Relaxed structures from a DFT study of C on As's site next to interstitial H in BAs (F-43m)

They can include metastable forms and reference structures, such as a clean host or a free molecule. Learned potentials proposed many of the starting structures, and made any amorphous part.

A periodic cell (As127B128CH), relaxed in HSE06:
257
Lattice="-9.5423 9.5423 9.5423 9.5423 -9.5423 9.5423 9.5423 9.5423 -9.5423" pbc="T T T"
B 7.157 9.538 -7.158
As 5.97 8.334 -5.971
As 10.732 8.344 -5.964
As 8.35 10.732 -5.964
B 9.542 4.772 -4.772
B 14.308 4.773 -4.773
B 7.163 7.117 -4.809
B 4.775 9.533 -4.776
B 9.543 9.538 -4.773
B 7.157 11.925 -4.771
As 5.968 5.957 -3.588
As 10.732 5.962 -3.58
As 3.579 8.347 -3.58
As 8.35 8.327 -3.598
As 5.964 10.729 -3.581
As 3.586 13.119 -3.586
B 4.769 2.386 -2.382
B 9.539 2.387 -2.388
B 2.39 4.771 -2.39
B 7.157 4.769 -2.388
B 11.925 4.773 -2.388
B 4.774 7.153 -2.392
B 9.544 7.155 -2.388
B 2.384 9.54 -2.385
B 7.157 9.529 -2.397
B 4.77 11.925 -2.386
B 2.402 14.327 -2.403
As 3.578 1.197 -1.19
As 8.35 1.193 -1.192
As 17.888 1.193 -1.193
As 1.194 3.579 -1.195
As 5.964 3.58 -1.192
As 10.734 3.578 -1.194
As 15.498 3.578 -1.199
As 3.579 5.965 -1.195
As 8.348 5.964 -1.194
As 5.961 8.347 -1.196
As 1.19 8.351 -1.191
As 3.571 10.735 -1.191
As 8.349 10.728 -1.199
As 1.218 13.117 -1.219
As 5.964 13.118 -1.193
B 0.124 14.439 -0.125
B -0.001 0.001 0.001
B 4.775 0.005 0
B 9.542 -0.001 0
B 2.384 2.387 0.002
B 7.158 2.388 0
B 11.927 2.384 -0.001
B 16.694 2.385 -0.002
B 0.001 4.772 -0.001
B 4.769 4.772 0
B 9.543 4.773 -0.001
B 2.383 7.159 -0.002
B 7.154 7.157 -0.001
B 0 9.544 -0.001
B 4.766 9.544 -0.002
B 2.376 11.931 0.005
B 7.156 11.924 -0.002
H -0.689 13.625 0.688
As 3.586 -1.185 1.195
As 8.35 -1.193 1.195
As 1.192 1.193 1.195
As 5.966 1.196 1.195
As 10.741 1.186 1.193
As 15.505 1.19 1.192
As -1.192 3.578 1.191
As 3.578 3.58 1.195
As 8.35 3.58 1.193
As 13.12 3.577 1.192
As 1.192 5.965 1.193
As 5.956 5.97 1.193
As 10.736 5.966 1.192
As 8.347 8.35 1.192
As -1.197 8.353 1.196
As 3.555 8.37 1.191
As 5.96 10.735 1.192
As 1.118 10.79 1.19
As 3.574 13.122 1.192
As 1.218 15.532 1.197
As -1.193 17.888 1.192
C -1.391 12.923 1.39
B -0.236 12.05 2.264
B -2.264 14.078 2.264
B 4.77 -2.385 2.389
B 9.543 -2.385 2.388
B 2.385 -0.001 2.389
B 7.156 0 2.388
B 11.939 -0.013 2.385
B 0.001 2.385 2.389
B 4.771 2.386 2.388
B 9.544 2.382 2.386
B 14.313 2.383 2.385
B -2.385 4.771 2.384
B 2.385 4.773 2.388
B 7.152 4.774 2.386
B 11.926 4.769 2.385
B -0.003 7.159 2.384
B 4.757 7.169 2.385
B 9.539 7.156 2.385
B -2.402 9.528 2.401
B 7.153 9.543 2.385
B 2.345 9.581 2.379
B 4.766 11.93 2.384
B 2.375 14.308 2.383
B -0.006 16.69 2.383
As 1.118 13.123 3.523
As -1.191 15.432 3.523
As 8.349 -3.572 3.585
As 5.964 -1.19 3.585
As 10.738 -1.195 3.581
As 3.581 1.193 3.585
As 8.35 1.193 3.581
As 13.123 1.187 3.578
As -3.576 3.576 3.575
As 1.198 3.578 3.585
As 5.963 3.58 3.581
As 10.735 3.576 3.578
As -1.192 5.963 3.578
As 3.575 5.967 3.581
As 8.346 5.964 3.578
As 13.12 5.962 3.575
As -3.586 8.338 3.585
As 10.732 8.35 3.575
As 1.185 8.36 3.574
As 5.957 8.353 3.578
As -1.226 10.747 3.567
As 3.562 10.743 3.571
As -3.568 13.089 3.567
As 5.96 13.122 3.578
As 3.571 15.504 3.578
B 2.345 11.935 4.733
B 9.541 -4.77 4.772
B 2.384 -2.386 4.774
B 7.157 -2.374 4.784
B 11.934 -2.39 4.768
B 4.775 0.005 4.781
B 9.543 0.002 4.775
B 2.397 2.386 4.784
B 7.157 2.387 4.776
B 11.927 2.382 4.772
B -4.767 4.772 4.766
B 0 4.771 4.772
B 4.772 4.773 4.775
B 9.541 4.771 4.77
B -2.386 7.153 4.773
B 2.381 7.163 4.768
B 7.153 7.157 4.772
B -4.776 9.539 4.775
B 4.76 9.547 4.766
B -0.008 9.559 4.755
B -2.402 11.913 4.785
B 7.153 11.929 4.771
B -4.756 14.307 4.755
As 3.555 13.122 5.944
As 8.347 -5.963 5.964
As 5.961 -3.575 5.966
As 10.736 -3.578 5.962
As 3.579 -1.191 5.967
As 8.35 -1.173 5.986
As 1.195 1.191 5.966
As 5.97 1.2 5.979
As 10.732 1.193 5.97
As -1.192 3.577 5.964
As 3.597 3.58 5.986
As 8.35 3.58 5.968
As -3.576 5.962 5.964
As 1.193 5.966 5.962
As 5.963 5.962 5.97
As 10.739 5.968 5.953
As -5.966 8.349 5.965
As -1.196 8.357 5.956
As 3.575 8.351 5.962
As 8.347 8.358 5.956
As -3.586 10.728 5.975
As 1.185 10.74 5.954
As 5.957 10.736 5.961
As -5.957 13.119 5.956
As -1.197 13.117 5.961
B 9.555 7.174 7.14
B 4.757 11.929 7.145
B 9.539 -7.156 7.158
B 7.154 -4.77 7.157
B 4.774 -2.379 7.161
B 9.544 -2.383 7.158
B 2.391 0.004 7.161
B 7.163 0.038 7.196
B 0 2.384 7.157
B 4.808 2.393 7.196
B 9.536 2.389 7.166
B -2.386 4.769 7.158
B 2.387 4.773 7.158
B 7.159 4.766 7.166
B -4.766 7.159 7.154
B -0.001 7.162 7.152
B 4.768 7.156 7.157
B -7.155 9.549 7.154
B -2.386 9.541 7.16
B 2.381 9.546 7.15
B 7.153 9.542 7.157
As 3.579 -3.576 8.349
As 8.348 -3.577 8.35
As 1.194 -1.191 8.349
As 1.193 3.578 8.35
As -5.954 5.968 8.345
As -1.193 5.966 8.347
As 8.345 5.99 8.324
As -8.346 8.36 8.345
As 1.193 8.351 8.348
As 3.575 10.733 8.346
As 5.968 -1.183 8.357
As 3.588 1.198 8.357
As 8.351 1.248 8.424
As 6.018 3.581 8.424
As 3.579 5.962 8.352
As -3.576 8.35 8.352
As 5.963 8.344 8.352
B 4.769 -4.771 9.541
B 2.39 -2.381 9.542
B 7.157 -2.383 9.544
B -0.001 -0.001 9.541
B 4.786 0.016 9.549
B 2.387 2.387 9.544
B -4.771 4.771 9.543
B 0 4.773 9.541
B 4.772 4.772 9.541
B 7.159 7.148 9.548
B -7.14 7.174 9.528
B -2.385 7.156 9.545
B 2.387 7.155 9.54
B 4.772 9.538 9.541
B 7.278 2.508 9.777
As 5.964 -3.579 10.734
As 3.585 -1.185 10.737
As 1.191 1.193 10.734
As -1.194 3.58 10.734
As 3.58 3.575 10.738
As 6.018 5.89 10.732
As -3.579 5.964 10.738
As 1.193 5.964 10.735
As 3.597 8.327 10.733
As 5.974 1.204 10.767
B 4.769 -2.389 11.928
B 2.381 -0.001 11.928
B -0.001 2.388 11.926
B 4.756 2.37 11.943
B -2.387 4.774 11.932
B 2.387 4.769 11.927
B 4.808 7.117 11.921
As -1.196 1.196 13.118
As 3.566 1.186 13.128
As 1.191 3.58 13.12
As 3.588 5.957 13.116
B 2.387 -2.383 14.307
B 0 0.005 14.309
B 2.381 2.386 14.315
As 1.189 1.197 15.506

A periodic cell (As127B128CH, charge -1, net moment 1 μB), relaxed in HSE06:
257
Lattice="-9.5423 9.5423 9.5423 9.5423 -9.5423 9.5423 9.5423 9.5423 -9.5423" pbc="T T T"
As 10.73 8.345 -5.968
As 8.348 10.733 -5.964
As 5.955 13.122 -5.956
B 7.168 7.111 -4.82
B 4.775 9.535 -4.776
B 9.544 9.538 -4.774
B 7.153 11.926 -4.77
B 4.755 14.312 -4.757
As 13.139 3.577 -3.559
As 5.974 5.954 -3.599
As 10.732 5.958 -3.59
As 3.579 8.348 -3.58
As 8.35 8.325 -3.605
As 5.959 10.731 -3.58
B 14.325 2.389 -2.373
B 2.4 4.77 -2.401
B 7.162 4.766 -2.395
B 11.931 4.775 -2.386
B 4.778 7.149 -2.399
B 9.546 7.153 -2.393
B 2.385 9.543 -2.386
B 7.158 9.528 -2.401
B 4.763 11.924 -2.381
As 13.121 1.197 -1.188
As 1.2 3.579 -1.201
As 5.965 3.576 -1.199
As 10.736 3.581 -1.194
As 3.582 5.963 -1.201
As 8.351 5.962 -1.199
As 5.965 8.345 -1.201
As 1.189 8.361 -1.187
As 3.567 10.738 -1.187
As 8.348 10.727 -1.201
As 5.957 13.118 -1.191
As 3.557 15.496 -1.182
B 9.537 0.001 0.001
B 14.308 0.008 0
B 19.081 -0.003 0.001
B 2.386 2.383 -0.003
B 7.152 2.382 -0.002
B 11.926 2.39 0.001
B 0.003 4.773 -0.004
B 4.773 4.768 -0.005
B 9.545 4.775 -0.002
B 2.389 7.157 -0.004
B 7.159 7.154 -0.005
B 4.77 9.539 -0.004
B 0.007 9.562 0.016
B 2.365 11.921 0.016
B 7.155 11.924 -0.004
B 4.761 14.308 0.005
B 2.336 16.653 0.011
As 8.345 -1.193 1.195
As 13.117 -1.19 1.191
As 1.192 1.19 1.192
As 5.955 1.185 1.192
As 10.733 1.195 1.193
As 15.506 1.194 1.195
As -1.191 3.58 1.195
As 3.578 3.577 1.189
As 8.351 3.576 1.191
As 13.12 3.582 1.194
As 1.193 5.965 1.19
As 5.971 5.956 1.189
As 10.742 5.972 1.192
As 3.597 8.331 1.194
As 8.351 8.349 1.189
As -1.189 8.361 1.198
As 1.232 10.695 1.228
As 5.962 10.734 1.19
As 3.566 13.116 1.198
As 1.104 15.436 1.196
H -0.571 12.499 1.815
B 4.763 -2.39 2.39
B 9.541 -2.384 2.387
B 2.382 -0.004 2.388
B 7.153 -0.001 2.388
B 11.925 0.002 2.385
B 16.699 -0.003 2.383
B -0.001 2.385 2.385
B 4.769 2.384 2.385
B 9.541 2.386 2.387
B 14.312 2.386 2.387
B -2.39 4.773 2.389
B 2.384 4.77 2.381
B 7.16 4.767 2.384
B 11.928 4.774 2.388
B 4.783 7.144 2.383
B 0.001 7.157 2.387
B 9.543 7.158 2.385
B 2.419 9.508 2.394
B 7.157 9.544 2.381
B -2.37 9.562 2.393
B 4.77 11.927 2.387
B 2.365 14.297 2.393
B -0.001 16.694 2.385
B 0.126 11.801 2.512
As -1.19 15.436 3.49
As 8.348 -3.57 3.586
As 5.959 -1.192 3.582
As 10.735 -1.193 3.58
As 15.508 -1.204 3.568
As 3.578 1.191 3.579
As 8.348 1.193 3.581
As 13.12 1.192 3.58
As 1.19 3.578 3.577
As 5.964 3.576 3.577
As 10.734 3.58 3.581
As -1.196 5.965 3.58
As 3.578 5.959 3.574
As 8.351 5.963 3.577
As 1.201 8.337 3.587
As 5.968 8.349 3.574
As -3.573 8.361 3.576
As -1.158 10.695 3.618
As 3.59 10.726 3.587
As 1.232 13.085 3.618
As 3.567 15.5 3.576
B 4.77 -4.767 4.775
B 9.544 -4.768 4.772
B 2.385 -2.385 4.771
B 7.158 -2.37 4.786
B 11.934 -2.39 4.767
B 4.775 0.004 4.778
B 9.544 0.003 4.775
B 2.383 2.386 4.769
B 7.157 2.388 4.774
B 11.924 2.383 4.775
B -0.005 4.77 4.77
B 4.766 4.771 4.764
B 9.539 4.77 4.774
B 2.388 7.147 4.774
B -2.39 7.157 4.775
B 7.156 7.161 4.764
B 11.923 7.153 4.778
B -4.773 9.543 4.771
B 0.008 9.508 4.805
B 4.78 9.54 4.774
B -2.37 11.921 4.751
B 2.419 11.92 4.805
B 0.007 14.297 4.751
As 5.954 5.973 5.947
As 8.351 -5.961 5.964
As 5.965 -3.57 5.969
As 10.738 -3.574 5.963
As 3.579 -1.191 5.965
As 8.35 -1.166 5.988
As 1.193 1.191 5.964
As 5.966 1.203 5.975
As 10.73 1.197 5.969
As -1.197 3.577 5.964
As 3.575 3.581 5.961
As 8.344 3.583 5.969
As 13.093 3.577 5.988
As -3.587 5.963 5.969
As 1.188 5.959 5.965
As 10.725 5.961 5.975
As -5.967 8.348 5.965
As -1.192 8.331 5.983
As 3.577 8.351 5.963
As 8.347 8.353 5.961
As -3.573 10.738 5.953
As 1.201 10.726 5.976
As 5.968 10.74 5.965
As -1.189 13.116 5.952
B 7.135 4.793 7.135
B -4.768 11.924 7.149
B 9.543 -7.156 7.156
B 7.159 -4.766 7.159
B 4.778 -2.372 7.164
B 9.546 -2.378 7.161
B 2.392 0.004 7.161
B 7.167 0.049 7.203
B -0.001 2.384 7.155
B 4.769 2.398 7.156
B 9.542 2.386 7.162
B -2.391 4.768 7.159
B 2.377 4.771 7.152
B 11.878 4.76 7.203
B -4.785 7.149 7.164
B -0.004 7.144 7.169
B 4.765 7.162 7.151
B 9.529 7.158 7.156
B -7.162 9.535 7.161
B -2.39 9.539 7.157
B 2.388 9.54 7.166
B 7.156 9.55 7.152
B 0.001 11.927 7.156
As 1.196 -1.191 8.345
As 5.952 3.613 8.338
As 3.561 5.973 8.34
As 8.314 5.975 8.338
As 5.954 8.366 8.34
As -5.966 10.732 8.345
As -1.196 10.734 8.348
As 8.351 -8.348 8.35
As 5.971 -5.961 8.358
As 3.582 -3.57 8.351
As 8.351 -3.572 8.351
As 5.974 -1.172 8.36
As 3.589 1.203 8.352
As 8.352 1.281 8.42
As 1.191 3.576 8.35
As 10.646 3.575 8.42
As -1.197 5.956 8.358
As -3.587 8.345 8.351
As 1.188 8.349 8.354
As 10.725 8.338 8.352
B 7.16 -7.155 9.547
B 4.773 -4.766 9.545
B 2.4 -2.37 9.544
B 7.162 -2.376 9.548
B 0.001 -0.001 9.539
B 2.388 2.388 9.543
B -0.002 4.767 9.547
B 4.749 4.793 9.521
B -2.391 7.154 9.545
B 2.377 7.161 9.542
B 7.135 7.178 9.521
B -4.788 9.528 9.544
B 4.816 0.049 9.554
B 7.261 2.673 9.647
B 9.254 4.667 9.647
C 8.015 3.912 10.401
As 5.965 -3.572 10.738
As 3.602 -1.166 10.736
As 1.194 1.193 10.734
As 6.034 1.281 10.738
As -1.195 3.576 10.737
As 3.582 3.583 10.73
As -3.586 5.962 10.738
As 1.191 5.963 10.737
As 5.952 5.975 10.701
As -5.992 8.325 10.736
As 8.344 8.345 10.73
B 7.261 4.667 11.64
B 4.775 -2.378 11.932
B 2.389 0.003 11.93
B 0 2.386 11.928
B 4.775 2.386 11.928
B -2.388 4.775 11.932
B 2.388 4.77 11.925
B 4.769 7.158 11.915
As 6.034 3.575 13.032
As 3.576 -3.574 13.124
As 1.194 -1.193 13.121
As -1.193 1.195 13.119
As 3.583 1.197 13.117
As -3.58 3.581 13.122
As 1.194 3.58 13.12
As 3.589 5.961 13.111
B -0.001 0.002 14.311
B -2.385 2.39 14.312
B 2.389 2.383 14.311
B 4.816 4.76 14.264
As 1.194 1.192 15.506
As 3.602 3.577 15.479

A periodic cell (As127B128CH), relaxed in DD-r2SCAN (10.7% exact exchange):
257
Lattice="-9.5466 9.5466 9.5466 9.5466 -9.5466 9.5466 9.5466 9.5466 -9.5466" pbc="T T T"
B 7.161 9.542 -7.161
As 5.973 8.338 -5.973
As 10.737 8.347 -5.966
As 8.354 10.737 -5.966
B 9.547 4.774 -4.774
B 14.315 4.775 -4.774
B 7.166 7.121 -4.811
B 11.932 7.159 -4.77
B 4.777 9.537 -4.778
B 9.548 9.542 -4.774
B 7.16 11.93 -4.773
As 5.97 5.959 -3.59
As 10.737 5.964 -3.58
As 8.354 8.331 -3.599
As 3.581 8.35 -3.581
As 5.966 10.733 -3.583
As 3.587 13.124 -3.587
B 4.771 2.386 -2.383
B 9.544 2.387 -2.388
B 2.39 4.773 -2.391
B 7.16 4.771 -2.388
B 11.931 4.775 -2.388
B 4.776 7.156 -2.393
B 9.548 7.158 -2.388
B 2.385 9.544 -2.386
B 7.16 9.533 -2.398
B 4.772 11.93 -2.386
B 2.403 14.334 -2.403
As 3.579 1.197 -1.19
As 8.354 1.193 -1.192
As 17.897 1.193 -1.193
As 1.195 3.58 -1.195
As 5.966 3.581 -1.192
As 10.739 3.579 -1.194
As 15.506 3.58 -1.199
As 3.581 5.967 -1.195
As 8.352 5.966 -1.194
As 1.19 8.354 -1.191
As 5.963 8.351 -1.196
As 3.573 10.74 -1.191
As 8.352 10.733 -1.199
As 1.217 13.124 -1.218
As 5.966 13.124 -1.193
B 0.124 14.445 -0.125
B -0.001 0.001 0.001
B 4.777 0.004 0
B 9.547 -0.001 0.001
B 2.385 2.387 0.003
B 7.161 2.388 0.001
B 11.933 2.384 -0.001
B 16.702 2.386 -0.002
B 0.001 4.774 -0.001
B 4.772 4.774 0.001
B 9.547 4.774 0
B 14.318 4.773 0
B 2.384 7.162 -0.002
B 7.157 7.16 -0.001
B 0 9.548 -0.001
B 4.768 9.548 -0.001
B 9.546 9.545 0
B 2.376 11.936 0.006
B 7.159 11.929 -0.002
H -0.69 13.631 0.689
As 3.587 -1.186 1.196
As 8.354 -1.194 1.196
As 1.193 1.193 1.196
As 5.969 1.196 1.196
As 10.745 1.186 1.194
As 15.512 1.19 1.193
As -1.193 3.579 1.192
As 3.579 3.581 1.196
As 8.354 3.581 1.194
As 13.126 3.578 1.193
As 1.192 5.968 1.194
As 5.959 5.973 1.194
As 10.741 5.968 1.193
As -1.198 8.356 1.197
As 3.557 8.373 1.192
As 8.35 8.353 1.193
As 5.963 10.74 1.193
As 1.119 10.794 1.19
As 3.575 13.127 1.193
As 1.217 15.538 1.196
As -1.193 17.895 1.193
C -1.393 12.927 1.393
B -0.236 12.054 2.266
B -2.267 14.084 2.266
B 4.772 -2.387 2.39
B 9.547 -2.387 2.389
B 2.386 -0.001 2.39
B 7.16 0 2.39
B 11.944 -0.013 2.386
B 0.001 2.386 2.391
B 4.773 2.387 2.39
B 9.548 2.383 2.388
B 14.319 2.384 2.386
B -2.386 4.773 2.385
B 2.386 4.774 2.389
B 7.155 4.775 2.388
B 11.932 4.771 2.386
B -0.003 7.162 2.386
B 4.759 7.171 2.387
B 9.544 7.159 2.386
B -2.403 9.532 2.403
B 7.157 9.547 2.386
B 2.347 9.584 2.38
B 4.768 11.934 2.386
B 2.376 14.314 2.384
B -0.006 16.697 2.384
As 1.119 13.13 3.526
As -1.191 15.439 3.526
As 8.352 -3.574 3.587
As 5.966 -1.191 3.587
As 10.743 -1.196 3.583
As 3.582 1.194 3.587
As 8.354 1.193 3.584
As 13.129 1.187 3.58
As -3.578 3.578 3.578
As 1.199 3.58 3.587
As 5.966 3.581 3.584
As 10.739 3.577 3.58
As -1.193 5.966 3.58
As 3.577 5.97 3.583
As 8.35 5.967 3.58
As 13.126 5.964 3.577
As -3.588 8.341 3.588
As 1.185 8.363 3.576
As 5.959 8.356 3.58
As 10.737 8.353 3.577
As 3.564 10.747 3.573
As -1.227 10.75 3.57
As -3.57 13.094 3.57
As 5.963 13.127 3.58
As 3.573 15.511 3.58
B 2.347 11.94 4.736
B 9.546 -4.773 4.775
B 7.16 -2.375 4.787
B 11.939 -2.391 4.77
B 4.777 0.004 4.784
B 9.548 0.001 4.778
B 2.397 2.387 4.787
B 7.161 2.388 4.778
B 11.932 2.383 4.774
B -4.769 4.773 4.769
B 0 4.773 4.775
B 4.774 4.775 4.778
B 9.545 4.772 4.773
B -2.387 7.156 4.775
B 2.382 7.166 4.77
B 7.156 7.16 4.774
B -4.778 9.542 4.778
B -0.007 9.562 4.758
B 4.763 9.551 4.769
B -2.403 11.917 4.788
B 7.157 11.934 4.774
B -4.758 14.313 4.758
As 3.557 13.128 5.948
As 8.35 -5.966 5.967
As 5.963 -3.577 5.969
As 10.741 -3.58 5.966
As 3.581 -1.192 5.97
As 8.354 -1.174 5.989
As 1.196 1.191 5.969
As 5.973 1.2 5.983
As 10.737 1.193 5.973
As -1.193 3.578 5.967
As 3.599 3.581 5.989
As 8.353 3.581 5.971
As -3.577 5.964 5.967
As 1.193 5.968 5.966
As 5.966 5.964 5.973
As 10.743 5.971 5.957
As -5.968 8.352 5.968
As -1.197 8.36 5.96
As 3.577 8.355 5.965
As 8.35 8.361 5.959
As -3.588 10.733 5.979
As 1.185 10.744 5.957
As 5.959 10.74 5.964
As -5.96 13.124 5.96
As -1.198 13.123 5.964
B 9.56 7.177 7.143
B 4.759 11.934 7.149
B 9.544 -7.159 7.161
B 7.157 -4.772 7.16
B 4.776 -2.381 7.165
B 9.548 -2.385 7.162
B 2.392 0.003 7.165
B 7.166 0.037 7.199
B 0.001 2.384 7.16
B 4.81 2.393 7.199
B 9.541 2.39 7.17
B -2.387 4.771 7.161
B 2.388 4.775 7.162
B 7.162 4.768 7.17
B -4.768 7.162 7.158
B -0.001 7.164 7.156
B 4.77 7.159 7.161
B -2.387 9.545 7.164
B 2.382 9.55 7.154
B 7.156 9.546 7.16
B -7.158 9.553 7.158
As -5.957 5.971 8.349
As 8.35 5.991 8.329
As -8.35 8.364 8.349
As 3.581 -3.578 8.353
As 8.352 -3.579 8.354
As 1.194 -1.192 8.353
As 5.97 -1.184 8.361
As 3.589 1.198 8.361
As 8.356 1.247 8.427
As 1.194 3.579 8.354
As 6.02 3.583 8.427
As -1.194 5.968 8.352
As 3.58 5.964 8.356
As 5.966 8.347 8.356
As -3.577 8.353 8.356
As 1.193 8.354 8.352
As 3.577 10.737 8.35
B 2.39 -2.382 9.547
B 7.16 -2.385 9.549
B 2.388 2.387 9.549
B -4.773 4.772 9.548
B 0 4.774 9.546
B 4.774 4.774 9.546
B -7.144 7.177 9.533
B -2.387 7.159 9.549
B 2.388 7.158 9.545
B 4.774 9.542 9.545
B 4.788 0.015 9.554
B 7.162 7.15 9.552
B 7.28 2.507 9.782
As 5.966 -3.581 10.739
As 3.586 -1.186 10.743
As 1.192 1.193 10.739
As -1.195 3.581 10.739
As 3.582 3.576 10.744
As 6.02 5.893 10.737
As -3.58 5.967 10.743
As 1.194 5.966 10.741
As 3.599 8.331 10.739
As 5.976 1.203 10.773
B 4.771 -2.39 11.934
B 2.382 -0.002 11.934
B -0.001 2.388 11.932
B 4.758 2.371 11.949
B -2.388 4.775 11.937
B 2.388 4.771 11.933
B 4.81 7.121 11.927
As -1.196 1.196 13.124
As 3.568 1.186 13.134
As 1.192 3.581 13.127
As 3.589 5.959 13.122
B 2.388 -2.384 14.314
B 0 0.004 14.316
B 2.382 2.386 14.322
As 1.19 1.197 15.514
